Relaxed structures from a DFT study of interstitial C in a stack of monoclinic HfO2(010) between TiN(001) electrodes

They can include metastable forms and reference structures, such as a clean host or a free molecule. Learned potentials proposed many of the starting structures, and made any amorphous part.

A periodic cell (CHf56N60O112Ti60), relaxed in r2SCAN:
289
Lattice="10.59 0 0 3.6134 10.0883 0 0.1023 0.1834 29.9502" pbc="T T T"
Ti 7.358 0.63 0.03
Ti 3.266 1.359 0.005
Ti 5.681 3.146 0.04
Ti 8.004 4.873 0.006
N 5.935 5.277 0.01
N 12.396 6.127 0.013
Ti 6.255 7.378 0.008
N 10.689 8.636 0.049
N 6.551 9.453 0.009
N 9.39 0.216 0.055
N 5.282 1.063 0.056
Ti 9.676 2.333 0.059
Ti 12.046 4.086 0.052
Ti 4.454 9.81 0.053
Ti 12.671 8.221 0.153
Ti 9.402 0.252 2.143
N 7.348 0.651 2.114
Ti 5.286 1.061 2.139
N 3.238 1.478 2.073
Ti 1.183 1.898 2.082
N 9.719 2.339 2.105
Ti 7.67 2.762 2.114
N 5.611 3.17 2.093
Ti 3.555 3.599 2.059
N 1.497 4.001 2.1
Ti 10.037 4.446 2.103
N 7.978 4.856 2.088
Ti 5.923 5.276 2.097
N 3.869 5.686 2.086
Ti 12.396 6.087 2.128
N 10.344 6.534 2.106
Ti 8.285 6.948 2.101
N 6.243 7.36 2.091
Ti 4.201 7.767 2.084
N 12.711 8.208 2.112
N 8.594 9.049 2.096
Ti 6.554 9.455 2.12
N 4.483 9.881 2.102
Ti 10.629 8.626 2.16
N 9.4 0.221 4.217
Ti 7.345 0.652 4.235
N 5.289 1.062 4.226
Ti 3.233 1.486 4.215
N 1.18 1.899 4.19
Ti 9.713 2.327 4.202
N 7.657 2.749 4.222
Ti 5.599 3.177 4.186
N 3.549 3.58 4.204
Ti 1.494 4.007 4.208
N 10.026 4.428 4.228
Ti 7.972 4.848 4.23
N 5.917 5.26 4.218
Ti 3.866 5.674 4.232
N 12.397 6.102 4.231
N 8.284 6.947 4.227
Ti 6.229 7.354 4.23
N 4.174 7.778 4.204
Ti 12.71 8.2 4.212
N 10.648 8.632 4.229
Ti 8.596 9.039 4.199
N 6.539 9.46 4.224
Ti 4.481 9.876 4.202
Ti 10.336 6.521 4.255
Ti 9.4 0.221 6.295
Ti 5.289 1.069 6.308
N 3.23 1.475 6.324
Ti 1.181 1.9 6.281
N 9.7 2.315 6.32
Ti 7.629 2.747 6.322
Ti 3.546 3.559 6.331
N 1.491 3.998 6.331
Ti 5.913 5.246 6.341
N 3.859 5.67 6.345
Ti 12.395 6.102 6.342
N 10.34 6.52 6.343
N 6.227 7.351 6.339
Ti 4.183 7.771 6.317
N 12.705 8.202 6.328
Ti 10.627 8.638 6.306
N 8.588 9.051 6.343
Ti 6.544 9.454 6.331
N 4.481 9.874 6.317
N 7.343 0.647 6.357
N 5.59 3.161 6.363
Ti 10.015 4.398 6.361
N 7.963 4.841 6.353
Ti 8.286 6.953 6.361
N 1.165 1.893 8.34
N 9.399 0.207 8.443
N 5.292 1.09 8.419
Ti 3.202 1.491 8.405
Ti 9.731 2.233 8.406
N 7.623 2.745 8.407
Ti 1.49 3.951 8.395
Ti 7.909 4.777 8.426
Ti 3.863 5.662 8.422
Ti 10.375 6.564 8.37
Ti 6.204 7.335 8.412
N 4.178 7.764 8.378
Ti 12.712 8.26 8.426
N 10.659 8.632 8.371
Ti 4.437 9.885 8.409
Ti 7.349 0.669 8.489
N 3.508 3.548 8.465
N 10.003 4.379 8.519
N 5.9 5.248 8.519
N 12.401 6.122 8.509
N 8.328 6.947 8.498
Ti 8.644 9.122 8.535
N 6.509 9.454 8.497
Ti 5.562 3.132 8.629
O 3.082 1.398 10.435
O 9.799 2.196 10.415
O 4.385 9.884 10.406
O 7.586 0.652 10.482
O 12.042 4.163 10.528
O 7.947 4.952 10.531
O 3.765 5.48 10.525
O 6.405 7.265 10.478
O 12.698 8.265 10.455
C 8.533 9.124 10.532
O 5.313 3.317 10.555
O 10.412 6.304 10.556
Hf 9.91 4.123 10.769
Hf 8.473 7.048 10.803
Hf 6.36 9.499 10.798
Hf 12.504 6.339 10.869
Hf 9.503 0.156 11.169
Hf 3.226 3.203 11.254
Hf 5.759 5.279 11.28
Hf 6.024 0.316 11.697
O 5.276 6.703 12.587
O 4.672 1.644 12.657
O 1.898 2.783 12.778
O 9.772 4.167 12.788
O 4.177 4.259 12.818
O 8.65 6.699 12.834
O 11.221 9.424 12.84
O 6.109 9.507 12.836
O 9.461 1.405 12.882
O 6.79 4.305 12.898
O 12.507 6.155 12.851
O 3.304 9.032 12.866
O 8.779 9.261 13.139
Hf 10.84 2.733 13.824
Hf 4.802 8.091 13.796
Hf 5.476 3.069 13.928
Hf 10.011 7.984 13.951
Hf 8.315 5.076 14.14
Hf 3.837 0.111 14.285
Hf 2.895 5.171 14.278
Hf 12.747 10.031 14.294
O 10.81 1.091 15.004
O 5.507 1.256 15.018
O 9.938 6.218 14.976
O 4.49 6.271 14.993
O 1.521 3.842 15.248
O 6.076 8.859 15.33
O 9.483 3.732 15.353
O 4.203 3.764 15.399
O 6.851 3.787 15.372
O 11.321 8.781 15.38
O 3.4 8.763 15.483
O 8.716 8.803 15.487
O 7.295 6.265 15.602
O 8.173 1.185 15.711
O 2.862 1.254 15.694
O 12.586 6.245 15.777
Hf 6.479 0.164 16.441
Hf 5.603 5.237 16.376
Hf 10.889 5.171 16.405
Hf 1.19 0.1 16.461
Hf 8.196 2.91 16.834
Hf 2.9 2.912 16.871
Hf 7.387 7.919 16.862
Hf 12.666 7.932 16.905
O 1.185 1.855 17.535
O 5.642 6.909 17.528
O 6.495 1.851 17.578
O 10.918 6.884 17.569
O 4.335 4.312 17.896
O 9.62 4.291 17.89
O 8.806 9.351 17.946
O 1.683 4.298 17.962
O 6.974 4.317 17.976
O 6.174 9.335 17.966
O 11.447 9.34 18
O 3.513 9.351 17.954
O 3.829 1.862 18.339
O 9.113 1.853 18.345
O 8.286 6.875 18.34
O 2.988 6.892 18.379
Hf 5.566 2.935 19.008
Hf 10.842 2.917 18.998
Hf 4.722 7.947 19.027
Hf 10.01 7.949 19.018
Hf 3.827 0.12 19.436
Hf 9.1 0.133 19.447
Hf 8.261 5.129 19.447
Hf 2.98 5.151 19.446
O 10.832 1.187 20.102
O 4.71 6.207 20.113
O 9.984 6.214 20.139
O 5.539 1.199 20.151
O 1.552 3.772 20.469
O 6.852 3.753 20.495
O 5.987 8.831 20.47
O 11.277 8.815 20.513
O 4.202 3.778 20.586
O 9.485 3.75 20.566
O 3.343 8.824 20.574
O 8.64 8.826 20.587
O 2.899 1.166 20.927
O 7.318 6.215 20.897
O 12.662 6.217 20.948
O 8.184 1.163 20.975
Hf 6.442 0.139 21.615
Hf 1.14 0.169 21.58
Hf 5.628 5.155 21.599
Hf 10.917 5.156 21.573
Hf 2.916 2.866 22.037
Hf 7.331 7.93 21.993
Hf 12.645 7.956 22.016
Hf 8.239 2.87 22.098
O 1.171 1.883 22.691
O 5.593 6.894 22.714
O 6.484 1.805 22.842
O 10.952 6.841 22.759
O 9.622 4.358 23.04
O 1.763 4.272 23.104
O 4.336 4.295 23.117
O 6.955 4.257 23.107
O 11.421 9.314 23.13
O 3.463 9.418 23.061
O 6.139 9.352 23.079
O 8.747 9.361 23.115
O 8.265 6.871 23.436
O 9.284 1.842 23.549
O 3.749 1.846 23.613
O 2.968 6.977 23.589
Hf 4.72 8.118 24.146
Hf 10.893 3.051 24.194
Hf 9.955 7.912 24.163
Hf 5.479 2.903 24.259
Hf 3.01 5.225 24.535
Hf 8.182 5.154 24.58
Hf 7.353 10.083 24.628
Hf 12.624 10.115 24.642
O 5.201 1.257 25.538
O 11.873 4.812 25.47
O 4.737 6.571 25.532
O 0.912 1.84 25.633
O 9.372 3.778 25.63
O 6.801 3.923 25.604
O 9.621 6.349 25.584
O 8.56 8.717 25.602
O 11.156 8.882 25.576
O 5.865 9.068 25.622
O 4.147 3.98 25.728
O 3.297 8.868 25.689
O 7.965 1.352 25.761
Hf 9.998 10.143 26.618
Hf 6.015 5.424 26.903
Hf 10.523 4.864 27.025
Hf 7.905 2.859 27.199
Hf 8.479 7.265 27.221
Hf 4.561 8.13 27.189
Hf 1.142 1.817 27.608
O 8.111 5.056 27.735
O 3.17 1.802 27.804
Hf 3.704 3.732 27.752
O 4.101 5.91 27.849
O 6.422 7.35 27.754
O 9.863 2.782 27.883
O 5.819 3.5 27.887
O 1.626 4.017 27.882
O 10.37 6.646 27.928
O 4.479 9.981 27.936
O 8.891 9.152 27.985
O 7.322 1.074 28.055
N 4.258 7.975 29.757
N 1.266 2.045 29.888
N 7.784 2.957 29.894
N 3.667 3.772 29.88
N 10.143 4.634 29.937
Ti 3.974 5.963 29.931
Ti 10.474 6.734 29.924
N 8.397 7.135 29.865
Ti 8.728 9.254 29.945

A periodic cell (CHf56N60O112Ti60), relaxed in r2SCAN:
289
Lattice="10.59 0 0 3.6134 10.0883 0 0.1023 0.1834 29.9502" pbc="T T T"
Ti 3.28 1.373 0.033
N 10.049 4.465 0.012
Ti 8.012 4.883 0.034
N 5.944 5.29 0.035
Ti 3.88 5.795 0.006
N 12.405 6.144 0.04
Ti 10.379 6.561 -0.001
Ti 6.268 7.396 0.036
Ti 8.634 9.081 0.014
N 6.563 9.467 0.022
N 9.399 0.23 0.079
Ti 7.362 0.651 0.061
N 5.292 1.078 0.079
Ti 9.688 2.354 0.083
Ti 5.69 3.166 0.061
Ti 12.055 4.099 0.074
N 10.697 8.649 0.084
Ti 4.46 9.825 0.079
Ti 12.681 8.235 0.183
N 7.361 0.667 2.145
N 3.249 1.496 2.096
Ti 1.191 1.919 2.11
N 9.728 2.355 2.132
Ti 7.679 2.777 2.147
N 5.624 3.186 2.12
Ti 3.567 3.62 2.077
N 1.508 4.019 2.124
Ti 10.051 4.461 2.127
N 7.99 4.874 2.113
Ti 5.931 5.295 2.121
N 3.879 5.705 2.113
N 10.356 6.551 2.134
Ti 8.301 6.971 2.132
N 6.253 7.377 2.116
Ti 4.209 7.783 2.119
N 12.719 8.227 2.148
N 8.605 9.066 2.129
Ti 6.565 9.471 2.13
N 4.494 9.899 2.13
Ti 9.409 0.267 2.169
Ti 5.3 1.07 2.172
Ti 12.405 6.106 2.158
Ti 10.64 8.646 2.192
Ti 3.243 1.507 4.228
N 1.194 1.92 4.218
Ti 9.729 2.339 4.238
Ti 5.613 3.203 4.226
N 3.564 3.601 4.231
Ti 1.51 4.021 4.229
N 5.931 5.282 4.246
N 4.188 7.799 4.235
N 6.547 9.484 4.246
Ti 4.492 9.902 4.229
N 9.412 0.241 4.266
Ti 7.363 0.671 4.252
N 5.304 1.087 4.252
N 7.672 2.767 4.256
N 10.041 4.444 4.253
Ti 7.985 4.87 4.257
Ti 3.884 5.692 4.26
N 12.413 6.123 4.263
Ti 10.35 6.542 4.291
N 8.298 6.964 4.255
Ti 6.242 7.376 4.252
Ti 12.718 8.233 4.274
N 10.66 8.653 4.303
Ti 8.608 9.056 4.25
Ti 5.315 1.126 6.322
N 3.243 1.504 6.339
Ti 1.199 1.922 6.308
Ti 4.176 7.795 6.346
N 8.604 9.077 6.329
N 4.482 9.906 6.342
Ti 9.397 0.236 6.367
N 7.356 0.662 6.426
N 9.721 2.332 6.356
Ti 7.65 2.764 6.359
N 5.61 3.194 6.398
Ti 3.563 3.587 6.362
N 1.511 4.014 6.355
Ti 10.043 4.429 6.39
N 7.981 4.857 6.383
Ti 5.927 5.271 6.369
N 3.878 5.695 6.373
Ti 12.413 6.125 6.38
N 10.357 6.542 6.37
Ti 8.309 6.951 6.381
N 6.241 7.376 6.361
N 12.713 8.23 6.389
Ti 10.653 8.666 6.399
Ti 6.544 9.488 6.369
Ti 8.507 9.171 8.337
N 5.287 1.132 8.446
Ti 3.239 1.507 8.414
N 1.204 1.914 8.374
Ti 9.752 2.279 8.442
N 7.649 2.761 8.448
Ti 1.52 3.963 8.419
Ti 10.405 6.444 8.386
Ti 6.208 7.367 8.427
N 4.203 7.794 8.436
Ti 4.532 9.916 8.428
N 9.417 0.235 8.522
N 3.53 3.569 8.525
Ti 7.931 4.828 8.455
Ti 3.893 5.69 8.452
N 12.436 6.142 8.546
N 8.35 6.97 8.498
Ti 12.825 8.272 8.463
Ti 7.304 0.73 8.61
Ti 5.591 3.174 8.616
N 10.029 4.396 8.551
N 5.927 5.29 8.597
N 10.604 8.641 8.647
N 6.541 9.485 8.564
C 9.891 8.888 9.852
O 9.932 2.25 10.448
O 3.307 1.329 10.502
O 6.523 7.405 10.497
O 12.726 8.316 10.495
O 4.474 9.926 10.473
O 7.706 0.94 10.604
O 5.357 3.354 10.6
O 12.089 4.189 10.553
O 8.015 5.099 10.563
O 3.815 5.508 10.55
O 10.473 6.274 10.607
Hf 9.935 4.191 10.791
Hf 8.605 7.249 10.761
Hf 12.556 6.373 10.871
Hf 6.351 9.506 10.892
Hf 9.59 0.233 11.12
Hf 3.258 3.229 11.195
Hf 5.853 5.324 11.227
Hf 6.079 0.293 11.465
O 8.259 8.997 12.09
O 5.281 6.739 12.544
O 4.773 1.502 12.717
O 1.917 2.673 12.719
O 9.806 4.138 12.817
O 4.145 4.186 12.83
O 8.681 6.634 12.822
O 9.447 1.383 12.876
O 6.796 4.318 12.881
O 12.55 6.166 12.859
O 13.739 9.001 12.853
O 5.88 9.628 12.902
O 10.845 9.55 12.949
Hf 10.877 2.681 13.785
Hf 4.706 8.082 13.775
Hf 5.489 3.048 13.892
Hf 9.863 7.933 13.864
Hf 8.328 5.031 14.119
Hf 3.753 0.202 14.167
Hf 2.898 5.153 14.271
Hf 12.677 10.033 14.285
O 10.726 1.077 15.022
O 9.966 6.244 14.952
O 4.489 6.257 14.968
O 5.413 1.268 15.064
O 8.572 8.836 15.109
O 1.519 3.81 15.207
O 6.847 3.758 15.346
O 11.241 8.739 15.349
O 5.997 8.826 15.316
O 4.214 3.744 15.387
O 9.482 3.733 15.36
O 3.327 8.748 15.456
O 2.795 1.237 15.567
O 7.303 6.235 15.572
O 8.119 1.191 15.668
O 12.587 6.203 15.785
Hf 6.45 0.173 16.375
Hf 10.886 5.141 16.383
Hf 5.596 5.202 16.351
Hf 4.753 10.15 16.435
Hf 2.895 2.886 16.834
Hf 8.192 2.901 16.828
Hf 7.333 7.899 16.78
Hf 12.618 7.908 16.883
O 1.202 1.819 17.514
O 5.64 6.894 17.49
O 6.509 1.817 17.574
O 10.896 6.846 17.554
O 8.766 9.285 17.762
O 1.684 4.261 17.924
O 4.327 4.288 17.873
O 6.966 4.296 17.945
O 9.617 4.271 17.883
O 3.483 9.322 17.927
O 6.145 9.317 17.937
O 11.411 9.32 17.98
O 3.841 1.82 18.266
O 9.122 1.819 18.302
O 8.25 6.863 18.295
O 2.973 6.871 18.353
Hf 5.559 2.913 18.985
Hf 10.838 2.887 18.977
Hf 4.702 7.926 19.005
Hf 9.973 7.931 18.973
Hf 2.968 5.133 19.425
Hf 8.25 5.125 19.424
Hf 7.407 10.191 19.403
Hf 12.689 10.195 19.428
O 5.52 1.167 20.106
O 10.811 1.166 20.084
O 4.702 6.184 20.084
O 9.967 6.209 20.111
O 1.539 3.759 20.441
O 5.964 8.816 20.446
O 6.839 3.741 20.467
O 9.475 3.737 20.543
O 3.323 8.804 20.548
O 8.61 8.814 20.519
O 11.251 8.798 20.489
O 4.191 3.754 20.561
O 2.881 1.156 20.876
O 8.167 1.154 20.946
O 7.308 6.2 20.877
O 12.652 6.2 20.928
Hf 1.124 0.151 21.563
Hf 5.62 5.138 21.583
Hf 10.903 5.144 21.553
Hf 10.044 10.215 21.589
Hf 2.906 2.849 22.025
Hf 7.32 7.916 21.973
Hf 12.63 7.94 22.004
Hf 8.235 2.858 22.087
O 1.168 1.864 22.675
O 10.938 6.83 22.738
O 5.584 6.885 22.688
O 6.475 1.795 22.817
O 9.617 4.346 23.02
O 3.451 9.402 23.039
O 6.951 4.247 23.093
O 1.757 4.256 23.087
O 4.329 4.281 23.1
O 6.132 9.34 23.058
O 8.738 9.342 23.075
O 11.411 9.305 23.112
O 8.255 6.863 23.422
O 9.279 1.831 23.535
O 3.751 1.83 23.587
O 2.959 6.965 23.574
Hf 4.712 8.108 24.137
Hf 10.889 3.044 24.192
Hf 9.947 7.905 24.152
Hf 5.475 2.898 24.254
Hf 3.007 5.213 24.53
Hf 8.177 5.149 24.579
Hf 7.352 10.072 24.611
Hf 12.614 10.107 24.635
O 5.202 1.249 25.522
O 11.869 4.81 25.457
O 4.733 6.564 25.519
O 0.922 1.857 25.64
O 9.374 3.778 25.621
O 6.798 3.916 25.598
O 9.619 6.35 25.576
O 8.56 8.719 25.591
O 11.149 8.882 25.564
O 5.864 9.065 25.604
O 4.141 3.97 25.723
O 3.3 8.871 25.676
O 7.975 1.347 25.766
Hf 10.002 10.148 26.623
Hf 6.021 5.43 26.902
Hf 10.525 4.865 27.027
Hf 7.907 2.861 27.211
Hf 8.486 7.266 27.225
Hf 4.568 8.137 27.191
Hf 1.151 1.825 27.625
O 8.116 5.062 27.734
O 3.175 1.819 27.814
Hf 3.709 3.748 27.772
O 6.428 7.358 27.752
O 9.867 2.799 27.889
O 5.827 3.515 27.894
O 1.63 4.035 27.888
O 4.114 5.931 27.854
O 10.371 6.643 27.936
O 4.486 9.984 27.942
O 8.904 9.151 27.989
O 7.324 1.08 28.065
N 4.265 7.991 29.788
N 1.272 2.06 29.902
N 7.792 2.972 29.916
N 3.677 3.789 29.896
N 8.405 7.151 29.889

A periodic cell (CHf56N60O112Ti60), relaxed in r2SCAN:
289
Lattice="10.59 0 0 3.6134 10.0883 0 0.1023 0.1834 29.9502" pbc="T T T"
Ti 7.34 0.6 0.036
Ti 3.248 1.331 0.011
Ti 5.663 3.112 0.047
N 10.021 4.419 0.003
Ti 7.983 4.843 0.014
N 5.917 5.245 0.022
N 12.376 6.092 0.021
Ti 6.236 7.345 0.015
Ti 8.608 9.037 0.001
N 6.531 9.422 0.017
N 9.371 0.182 0.064
N 5.264 1.032 0.067
Ti 9.657 2.301 0.066
Ti 12.028 4.05 0.061
N 10.671 8.602 0.062
Ti 4.433 9.779 0.06
Ti 12.652 8.184 0.163
N 7.325 0.612 2.127
Ti 5.264 1.021 2.149
N 3.216 1.439 2.086
Ti 1.16 1.861 2.091
N 9.696 2.299 2.116
Ti 7.646 2.721 2.125
N 5.588 3.13 2.108
Ti 3.535 3.556 2.069
N 1.476 3.96 2.11
Ti 10.016 4.404 2.117
N 7.955 4.816 2.097
Ti 5.899 5.237 2.106
N 3.846 5.645 2.095
Ti 12.374 6.045 2.137
N 10.321 6.494 2.115
Ti 8.261 6.91 2.114
N 6.221 7.321 2.098
Ti 4.18 7.726 2.099
N 12.688 8.168 2.122
N 8.571 9.011 2.103
Ti 6.533 9.419 2.13
N 4.46 9.842 2.109
Ti 9.378 0.214 2.153
Ti 10.605 8.59 2.172
N 9.373 0.173 4.229
Ti 7.316 0.604 4.25
Ti 3.208 1.436 4.236
N 1.153 1.851 4.204
Ti 9.686 2.278 4.216
N 7.631 2.699 4.236
Ti 5.573 3.125 4.214
N 3.522 3.531 4.216
Ti 1.468 3.958 4.217
N 10 4.38 4.239
Ti 7.944 4.799 4.236
N 5.89 5.212 4.227
Ti 3.839 5.625 4.237
N 12.37 6.053 4.24
N 8.256 6.899 4.234
Ti 6.2 7.307 4.24
N 4.145 7.731 4.214
Ti 12.684 8.151 4.222
N 10.62 8.585 4.24
Ti 8.566 8.994 4.206
N 6.511 9.413 4.237
Ti 4.451 9.831 4.21
N 5.261 1.012 4.251
Ti 10.311 6.473 4.267
Ti 9.363 0.168 6.307
Ti 5.26 1.001 6.343
N 3.202 1.417 6.347
Ti 1.152 1.842 6.302
N 9.671 2.26 6.335
Ti 7.604 2.685 6.339
Ti 3.51 3.499 6.346
N 1.459 3.941 6.345
N 10.309 6.465 6.35
N 6.192 7.295 6.339
Ti 4.145 7.723 6.324
N 12.673 8.148 6.338
Ti 10.6 8.581 6.317
Ti 6.506 9.405 6.347
N 4.446 9.822 6.332
N 7.309 0.589 6.379
N 5.561 3.097 6.384
Ti 9.984 4.343 6.368
N 7.932 4.784 6.362
Ti 5.882 5.186 6.352
N 3.828 5.612 6.351
Ti 12.364 6.047 6.351
Ti 8.258 6.902 6.362
N 8.553 8.996 6.354
Ti 3.163 1.435 8.421
N 1.138 1.837 8.383
Ti 9.685 2.173 8.428
N 7.598 2.684 8.413
Ti 1.462 3.883 8.416
Ti 7.877 4.727 8.44
Ti 3.828 5.58 8.428
Ti 10.345 6.509 8.376
Ti 6.153 7.248 8.399
N 4.143 7.702 8.383
Ti 12.69 8.202 8.442
N 10.624 8.568 8.387
Ti 4.384 9.852 8.444
N 9.349 0.151 8.465
Ti 7.337 0.58 8.517
N 5.271 1.006 8.54
N 3.479 3.483 8.472
N 9.971 4.321 8.524
N 5.862 5.174 8.542
N 12.37 6.061 8.51
N 8.29 6.881 8.487
N 6.447 9.392 8.484
Ti 5.54 3.09 8.575
Ti 8.588 9.034 8.568
O 9.697 2.13 10.436
O 4.315 9.882 10.415
O 3.246 1.279 10.52
O 11.992 4.101 10.523
O 7.917 4.9 10.528
O 3.724 5.365 10.519
O 6.355 7.176 10.462
O 12.703 8.203 10.456
C 8.396 9.031 10.506
O 7.402 0.596 10.57
O 5.313 3.104 10.621
O 10.381 6.258 10.554
Hf 9.866 4.055 10.773
Hf 8.447 6.987 10.802
Hf 6.25 9.33 10.794
Hf 12.466 6.28 10.863
Hf 5.479 0.803 11.156
Hf 9.376 0.085 11.266
Hf 3.158 3.159 11.35
Hf 5.689 5.252 11.311
O 5.206 6.727 12.542
O 1.783 2.748 12.746
O 4.4 1.81 12.773
O 9.729 4.225 12.775
O 4.169 4.31 12.806
O 12.513 6.096 12.823
O 8.641 6.884 12.835
O 6.307 9.391 12.824
O 9.399 1.437 12.931
O 6.784 4.407 12.915
O 11.651 9.111 12.875
O 3.541 9.184 12.891
O 9.159 9.736 12.945
Hf 10.774 2.77 13.849
Hf 4.896 8.118 13.827
Hf 10.114 8.172 13.786
Hf 5.502 3.146 13.959
Hf 8.36 5.211 14.137
Hf 3.964 0.205 14.196
Hf 2.934 5.247 14.294
Hf 12.812 10.028 14.329
O 10.01 6.331 14.898
O 10.858 1.154 15.034
O 5.584 1.383 15.021
O 4.554 6.321 15.002
O 1.554 3.908 15.221
O 9.507 3.838 15.344
O 6.13 8.928 15.342
O 8.74 8.917 15.334
O 4.241 3.843 15.403
O 6.895 3.874 15.382
O 11.328 8.864 15.408
O 3.465 8.784 15.497
O 7.344 6.35 15.591
O 8.236 1.245 15.719
O 2.941 1.304 15.654
O 12.626 6.328 15.764
Hf 1.258 0.151 16.449
Hf 6.521 0.236 16.408
Hf 5.655 5.298 16.396
Hf 10.915 5.266 16.352
Hf 2.939 2.954 16.849
Hf 8.237 2.971 16.827
Hf 7.445 8.013 16.812
Hf 12.698 8 16.915
O 1.248 1.9 17.533
O 5.708 6.983 17.522
O 6.549 1.91 17.579
O 10.959 6.94 17.563
O 1.723 4.353 17.943
O 4.379 4.363 17.894
O 9.663 4.352 17.87
O 8.846 9.396 17.881
O 7.012 4.378 17.977
O 3.556 9.406 17.952
O 6.222 9.395 17.968
O 11.48 9.401 18.012
O 3.877 1.912 18.326
O 9.16 1.913 18.34
O 8.326 6.937 18.316
O 3.031 6.941 18.368
Hf 5.606 2.981 19
Hf 10.885 2.974 18.973
Hf 4.764 7.994 19.014
Hf 10.041 8.001 19
Hf 3.861 0.174 19.426
Hf 9.141 0.19 19.439
Hf 3.012 5.194 19.429
Hf 8.303 5.193 19.429
O 5.578 1.238 20.138
O 10.871 1.242 20.096
O 4.744 6.25 20.104
O 10.02 6.268 20.13
O 1.586 3.814 20.46
O 6.887 3.795 20.492
O 6.016 8.872 20.469
O 11.306 8.853 20.514
O 4.232 3.82 20.583
O 9.518 3.803 20.556
O 3.372 8.872 20.569
O 8.666 8.872 20.567
O 2.93 1.205 20.918
O 7.345 6.257 20.886
O 12.688 6.256 20.937
O 8.213 1.203 20.971
Hf 1.164 0.206 21.568
Hf 6.47 0.171 21.605
Hf 5.655 5.19 21.587
Hf 10.944 5.193 21.562
Hf 2.94 2.905 22.028
Hf 7.356 7.967 21.982
Hf 12.668 7.993 22.002
Hf 8.264 2.913 22.081
O 1.196 1.914 22.687
O 5.619 6.925 22.708
O 6.506 1.834 22.834
O 10.975 6.871 22.755
O 9.646 4.385 23.037
O 1.783 4.303 23.101
O 4.359 4.321 23.117
O 6.974 4.286 23.101
O 11.44 9.344 23.129
O 3.484 9.447 23.056
O 6.156 9.381 23.076
O 8.768 9.383 23.107
O 8.28 6.892 23.433
O 9.298 1.869 23.545
O 3.766 1.868 23.608
O 2.99 6.998 23.574
Hf 4.734 8.14 24.131
Hf 5.496 2.915 24.248
Hf 10.909 3.069 24.183
Hf 9.97 7.929 24.156
Hf 3.031 5.25 24.531
Hf 8.192 5.171 24.577
Hf 7.366 10.1 24.623
Hf 12.637 10.14 24.635
O 5.212 1.268 25.537
O 11.895 4.825 25.476
O 4.735 6.584 25.528
O 0.9 1.847 25.633
O 9.38 3.79 25.628
O 6.81 3.926 25.599
O 9.631 6.361 25.584
O 8.566 8.727 25.6
O 11.167 8.894 25.574
O 5.875 9.076 25.622
O 4.163 3.997 25.733
O 3.305 8.88 25.679
O 7.966 1.36 25.762
Hf 9.997 10.139 26.618
Hf 6.006 5.41 26.898
Hf 10.534 4.86 27.012
Hf 7.9 2.854 27.199
Hf 8.472 7.256 27.217
Hf 4.562 8.128 27.168
Hf 1.127 1.801 27.607
Hf 3.697 3.712 27.747
O 8.091 5.045 27.741
O 3.155 1.782 27.804
O 6.413 7.334 27.756
O 9.851 2.765 27.887
O 5.81 3.483 27.889
O 1.615 3.992 27.888
O 4.093 5.887 27.852
O 10.355 6.625 27.94
O 4.463 9.963 27.944
O 8.89 9.136 27.989
O 7.319 1.063 28.06
N 4.239 7.945 29.776
N 1.248 2.014 29.896
N 7.766 2.927 29.908
N 3.651 3.74 29.884
Ti 3.958 5.931 29.938
Ti 10.455 6.699 29.934
N 8.378 7.106 29.876
